Relaxed structures: P63mc AlN(10-10) on I41/a SrAu2O4(100)

4 cells of AlN(10-10) on 1 of SrAu2O4(100), with [1-210] along [010]; the film is strained by +2.6% and −0.4% in the plane and −0.4% along its normal. The learned potential PET-MAD placed the film on the substrate, for up to three pairs of terminations. DFT then relaxed up to 6 Å on each side of the interface, with the rest of the substrate held and the rest of the film rigid, and the same atoms of each slab alone.

The interface (56 Al, 24 Au, 56 N, 48 O and 12 Sr atoms), relaxed in r2SCAN+rVV10:
196
Lattice="6.1756 0 0 0 10.201 0 0 0 50.4" pbc="T T F"
O 0.914 8 6.951
Au 6.035 6.366 7.189
O 5.31 4.56 7.397
O 4.328 7.287 7.602
O 1.248 0.521 7.941
Sr 6.114 2.442 8.56
Sr 3.256 5.217 8.645
Au 1.55 8.918 8.598
Au 4.583 8.946 8.639
O 4.748 0.519 9.523
O 1.825 7.109 9.507
O 3.986 3.057 9.913
O 0.998 4.581 9.895
Au 3.018 1.291 10.117
Au 0.085 6.352 10.142
O 5.341 8.123 10.39
O 2.163 9.704 10.359
O 1.278 2.072 10.744
O 4.486 5.605 10.769
Sr 0 0.019 11.66
Au 1.546 3.822 11.668
Au 4.639 3.819 11.668
Sr 3.086 7.666 11.686
O 4.836 2.052 12.597
O 1.748 5.599 12.597
O 0.922 8.149 13.015
O 4.01 9.703 13.015
Au 3.088 1.275 13.219
Au 0 6.376 13.219
O 2.166 3.049 13.423
O 5.253 4.602 13.423
O 1.34 0.498 13.841
O 4.428 7.152 13.841
Sr 0 2.55 14.763
Sr 3.088 5.101 14.763
Au 1.544 8.926 14.763
Au 4.632 8.926 14.763
O 4.836 0.498 15.685
O 1.748 7.152 15.685
O 4.01 3.049 16.102
O 0.922 4.602 16.102
Au 3.088 1.275 16.306
Au 0 6.376 16.306
O 5.253 8.149 16.51
O 2.166 9.703 16.51
O 1.34 2.052 16.928
O 4.428 5.599 16.928
Sr 0 0 17.85
Au 1.544 3.825 17.85
Au 4.632 3.825 17.85
Sr 3.088 7.651 17.85
O 4.836 2.052 18.773
O 1.748 5.599 18.773
O 0.922 8.149 19.19
O 4.01 9.703 19.19
Au 3.088 1.275 19.394
Au 0 6.376 19.394
O 2.166 3.049 19.598
O 5.253 4.602 19.598
O 1.343 0.531 19.999
O 4.444 7.126 20.092
Sr 3.08 4.99 20.866
Au 4.676 8.944 20.921
Au 1.564 8.969 20.877
Sr 0.044 2.64 21.023
O 4.909 0.599 21.721
O 1.685 7.131 21.719
Au 3.235 1.474 22.489
O 2.346 9.809 22.502
O 4.252 3.276 22.565
O 1.239 4.775 22.678
O 5.276 8.163 22.684
Au 0.176 6.458 22.901
O 1.532 2.323 23.109
Sr 0.21 0.033 23.675
Sr 3.237 7.264 23.66
Au 1.733 3.921 24.426
Au 4.857 3.569 24.609
O 5.088 5.766 24.612
O 4.881 1.575 24.871
O 1.97 5.803 25.05
Au 3.523 9.755 24.951
O 1.924 0.703 25.068
O 5.176 8.607 25.211
N 2.003 3.279 26.498
Al 5.14 6.326 26.471
Al 1.978 1.391 26.63
Al 5.054 1.475 26.658
N 5.103 3.376 26.668
Al 2.005 6.465 26.669
N 5.131 8.247 26.674
N 2.036 8.296 26.696
Al 0.505 3.945 27.446
Al 3.512 3.953 27.436
Al 0.525 9.014 27.443
N 0.407 0.741 27.473
N 3.542 0.756 27.526
N 0.457 5.813 27.486
N 3.592 5.824 27.454
Al 3.531 8.999 27.497
N 0.473 3.285 29.235
N 3.539 3.301 29.235
Al 3.575 6.472 29.242
Al 0.451 1.363 29.263
Al 3.544 1.38 29.288
Al 0.457 6.484 29.25
N 0.46 8.403 29.257
N 3.575 8.389 29.281
Al 2.006 3.931 30.145
Al 5.097 3.925 30.131
N 2.014 5.851 30.135
Al 2.012 9.014 30.146
N 1.998 0.74 30.154
N 5.091 0.752 30.164
N 5.103 5.84 30.154
Al 5.105 9.03 30.154
Al 2.01 1.375 31.932
Al 5.098 1.375 31.932
N 2.009 3.297 31.933
N 5.097 3.297 31.933
Al 2.01 6.476 31.932
Al 5.098 6.476 31.932
N 2.009 8.398 31.933
N 5.097 8.398 31.933
N 0.466 0.747 32.824
N 3.554 0.747 32.824
Al 0.465 3.926 32.825
Al 3.553 3.926 32.825
N 0.466 5.848 32.824
N 3.554 5.848 32.824
Al 0.465 9.026 32.825
Al 3.553 9.026 32.825
Al 0.466 1.375 34.607
Al 3.554 1.375 34.607
N 0.465 3.297 34.607
N 3.553 3.297 34.607
Al 0.466 6.476 34.607
Al 3.554 6.476 34.607
N 0.465 8.398 34.607
N 3.553 8.398 34.607
N 2.01 0.747 35.499
N 5.098 0.747 35.499
Al 2.009 3.926 35.499
Al 5.096 3.926 35.499
N 2.01 5.848 35.499
N 5.098 5.848 35.499
Al 2.009 9.026 35.499
Al 5.096 9.026 35.499
Al 2.01 1.375 37.282
Al 5.098 1.375 37.282
N 2.009 3.297 37.282
N 5.097 3.297 37.282
Al 2.01 6.476 37.282
Al 5.098 6.476 37.282
N 2.009 8.398 37.282
N 5.097 8.398 37.282
N 0.466 0.747 38.174
N 3.554 0.747 38.174
Al 0.465 3.926 38.174
Al 3.553 3.926 38.174
N 0.466 5.848 38.174
N 3.554 5.848 38.174
Al 0.465 9.026 38.174
Al 3.553 9.026 38.174
Al 0.465 1.361 39.963
Al 3.553 1.361 39.963
N 0.465 3.289 39.963
N 3.552 3.289 39.963
Al 0.465 6.462 39.963
Al 3.553 6.462 39.963
N 0.465 8.39 39.963
N 3.552 8.39 39.963
N 2.009 0.744 40.837
N 5.097 0.744 40.837
Al 2.009 3.94 40.805
Al 5.096 3.94 40.805
N 2.009 5.845 40.837
N 5.097 5.845 40.837
Al 2.009 9.04 40.805
Al 5.096 9.04 40.805
Al 2.009 1.34 42.706
Al 5.096 1.34 42.706
N 2.009 3.266 42.656
N 5.096 3.266 42.656
Al 2.009 6.441 42.706
Al 5.096 6.441 42.706
N 2.009 8.367 42.656
N 5.096 8.367 42.656
Al 0.464 4.056 43.266
Al 3.552 4.056 43.266
Al 0.464 9.157 43.266
Al 3.552 9.157 43.266
N 0.464 0.709 43.45
N 3.552 0.709 43.45
N 0.464 5.809 43.45
N 3.552 5.809 43.45

The strained slab of P63mc AlN(10-10) alone (56 Al and 56 N atoms), relaxed in r2SCAN+rVV10:
112
Lattice="6.1756 0 0 0 10.201 0 0 0 30.24" pbc="T T F"
N 2.022 3.282 6.713
N 5.109 3.282 6.713
N 2.022 8.382 6.713
N 5.109 8.382 6.713
Al 2.021 1.53 6.901
Al 5.109 1.53 6.901
Al 2.021 6.63 6.901
Al 5.109 6.63 6.901
N 0.478 0.738 7.518
N 3.565 0.738 7.518
Al 0.478 3.912 7.456
Al 3.566 3.912 7.456
N 0.478 5.838 7.518
N 3.565 5.838 7.518
Al 0.478 9.012 7.456
Al 3.565 9.012 7.456
N 0.478 3.318 9.33
N 3.566 3.318 9.329
N 0.478 8.418 9.33
N 3.566 8.418 9.33
Al 0.478 1.411 9.357
Al 3.566 1.411 9.357
Al 0.478 6.512 9.357
Al 3.566 6.512 9.357
N 2.022 0.765 10.21
N 5.11 0.765 10.21
Al 2.022 3.935 10.201
Al 5.11 3.935 10.201
N 2.022 5.865 10.21
N 5.11 5.865 10.21
Al 2.022 9.035 10.201
Al 5.11 9.035 10.201
Al 2.022 1.399 11.999
Al 5.11 1.399 11.999
N 2.022 3.32 11.999
N 5.11 3.32 11.999
Al 2.022 6.499 11.999
Al 5.11 6.499 11.999
N 2.022 8.421 11.999
N 5.11 8.421 11.999
N 0.479 0.77 12.891
N 3.566 0.77 12.891
Al 0.477 3.949 12.891
Al 3.565 3.949 12.891
N 0.479 5.871 12.891
N 3.566 5.871 12.891
Al 0.477 9.049 12.891
Al 3.565 9.049 12.891
Al 0.478 1.399 14.674
Al 3.566 1.399 14.674
N 0.478 3.32 14.674
N 3.566 3.32 14.674
Al 0.478 6.499 14.674
Al 3.566 6.499 14.674
N 0.478 8.421 14.674
N 3.566 8.421 14.674
N 2.022 0.77 15.566
N 5.11 0.77 15.566
Al 2.021 3.949 15.566
Al 5.109 3.949 15.566
N 2.022 5.871 15.566
N 5.11 5.871 15.566
Al 2.021 9.049 15.566
Al 5.109 9.049 15.566
Al 2.022 1.399 17.348
Al 5.11 1.399 17.348
N 2.022 3.32 17.349
N 5.11 3.32 17.349
Al 2.022 6.499 17.348
Al 5.11 6.499 17.348
N 2.022 8.421 17.349
N 5.11 8.421 17.349
N 0.479 0.77 18.241
N 3.566 0.77 18.241
Al 0.477 3.949 18.241
Al 3.565 3.949 18.241
N 0.479 5.871 18.241
N 3.566 5.871 18.241
Al 0.477 9.049 18.241
Al 3.565 9.049 18.241
Al 0.478 1.384 20.03
Al 3.566 1.384 20.03
N 0.477 3.312 20.029
N 3.565 3.312 20.029
Al 0.478 6.485 20.03
Al 3.566 6.485 20.03
N 0.477 8.413 20.029
N 3.565 8.413 20.029
N 2.022 0.767 20.904
N 5.109 0.767 20.904
Al 2.021 3.963 20.872
Al 5.109 3.963 20.872
N 2.022 5.868 20.904
N 5.109 5.868 20.904
Al 2.021 9.064 20.872
Al 5.109 9.064 20.872
N 2.021 3.289 22.722
N 5.109 3.289 22.722
N 2.021 8.39 22.722
N 5.109 8.39 22.722
Al 2.021 1.363 22.773
Al 5.109 1.363 22.773
Al 2.021 6.464 22.773
Al 5.109 6.464 22.773
Al 0.477 4.079 23.333
Al 3.565 4.079 23.333
Al 0.477 9.18 23.333
Al 3.565 9.18 23.333
N 0.477 0.732 23.517
N 3.564 0.732 23.517
N 0.477 5.833 23.517
N 3.564 5.833 23.517
